Relaxed point defects in LaBRh3 (Pm-3m)

Each is one defect in a periodic cell, named by the atoms that it adds and removes. Nearby atoms may have rearranged, and its site needn't be the most stable one. Unless it was free, the lattice is the bulk crystal's, which may come from another functional.

One interstitial H atom (B2HLa2Rh6), relaxed in r2SCAN with the lattice free:
11
Lattice="4.2533 4.2533 0.0001 0.0056 4.2476 4.3627 4.2421 -4.2421 0" pbc="T T T"
La 4.206 0.064 0.028
Rh 4.217 -2.091 2.101
Rh 2.051 0.075 2.101
Rh 6.372 0.088 2.101
B 2.126 2.227 2.101
Rh 4.23 2.23 2.101
B 6.347 2.205 2.101
H 4.579 4.679 2.101
La 4.206 0.064 4.174
Rh 2.097 2.197 4.281
Rh 6.345 2.203 4.283
